Relaxed surfaces of Se3SZr4Si8Nb4Sb4 (P4mm)

Miller indices refer to the conventional cell with roughly a = 5.1 Å, c = 16.4 Å. A slab's termination, or an adsorbate's site, needn't be the most stable one. Unless it was free, the lattice is the bulk crystal's, which may come from another functional.

A (113) slab (16 Nb, 4 S, 16 Sb, 12 Se, 32 Si and 16 Zr atoms), relaxed in PBEsol with the first 36 atoms held:
96
Lattice="7.2058 0 0 3.6029 19.6635 0 0 0 27.0507" pbc="T T F"
Nb 3.603 0.282 11.595
Nb 7.206 0.28 11.594
Se 7.206 13.71 11.805
S 3.603 13.783 11.853
Si 1.799 7.489 12.024
Si 5.407 7.489 12.024
Si 3.603 17.306 12.015
Si 7.206 17.306 12.014
Se 5.404 11.093 12.24
Se 9.007 11.093 12.24
Nb 1.801 4.85 12.444
Nb 5.404 4.85 12.444
Zr 3.603 9.258 13.188
Zr 7.206 9.282 13.204
Sb 3.603 2.864 13.294
Sb 7.206 2.864 13.294
Si 3.603 6.497 13.531
Si 7.206 6.5 13.527
Si 5.404 16.316 13.52
Si 9.008 16.316 13.52
Sb 1.801 0.287 13.755
Sb 5.404 0.287 13.755
Zr 5.404 13.541 13.85
Zr 9.007 13.541 13.85
Nb 3.603 17.965 14.605
Nb 7.206 17.964 14.604
Se 3.603 11.729 14.814
S 7.206 11.802 14.863
Si 1.804 5.508 15.034
Si 5.402 5.508 15.034
Si 3.603 15.326 15.024
Si 7.206 15.325 15.025
Se 1.801 9.113 15.249
Se 5.404 9.113 15.249
Nb 1.801 2.87 15.454
Nb 5.404 2.87 15.454
Si 1.805 0.603 7.568
Si 5.4 0.603 7.568
Sb 1.8 4.435 7.663
Sb 5.406 4.435 7.663
Zr 5.455 17.566 8.028
Zr 8.957 17.566 8.028
Nb 3.603 2.325 8.629
Nb 7.206 2.316 8.623
Se 3.603 15.746 8.633
S 7.206 15.901 8.809
Si 1.81 9.378 9.049
Si 5.396 9.378 9.049
Si 3.603 19.37 8.993
Si 7.206 19.4 9.01
Se 5.406 13.003 9.11
Se 9.005 13.003 9.11
Nb 1.809 6.867 9.491
Nb 5.396 6.867 9.491
Sb 3.603 4.852 10.186
Sb 7.206 4.857 10.179
Zr 7.206 11.33 10.154
Zr 3.603 11.375 10.193
Si 3.603 8.503 10.492
Si 7.206 8.494 10.489
Si 5.399 18.311 10.56
Si 9.012 18.311 10.56
Sb 1.8 2.303 10.739
Sb 5.406 2.303 10.739
Zr 5.391 15.462 10.775
Zr 9.021 15.462 10.775
Sb 3.603 0.85 16.309
Sb 7.206 0.849 16.308
Zr 3.603 7.345 16.296
Zr 7.206 7.329 16.286
Si 3.603 4.506 16.504
Si 7.206 4.502 16.501
Si 5.405 14.328 16.559
Si 9.007 14.328 16.559
Zr 5.404 11.485 16.866
Zr 9.008 11.485 16.866
Sb 5.405 17.966 16.862
Sb 9.007 17.966 16.862
Nb 3.603 15.958 17.555
Nb 7.206 15.957 17.558
S 3.603 9.922 17.777
Se 7.206 9.851 17.949
Si 1.802 3.421 18.049
Si 5.404 3.421 18.049
Si 3.603 13.455 18.002
Si 7.206 13.46 18.018
Nb 1.801 0.819 18.422
Nb 5.405 0.819 18.422
Se 1.804 7.074 18.424
Se 5.402 7.074 18.424
Zr 3.603 5.206 19.061
Zr 7.206 5.21 19.055
Sb 3.603 18.372 19.386
Sb 7.206 18.376 19.389
Si 3.603 2.522 19.481
Si 7.206 2.526 19.481
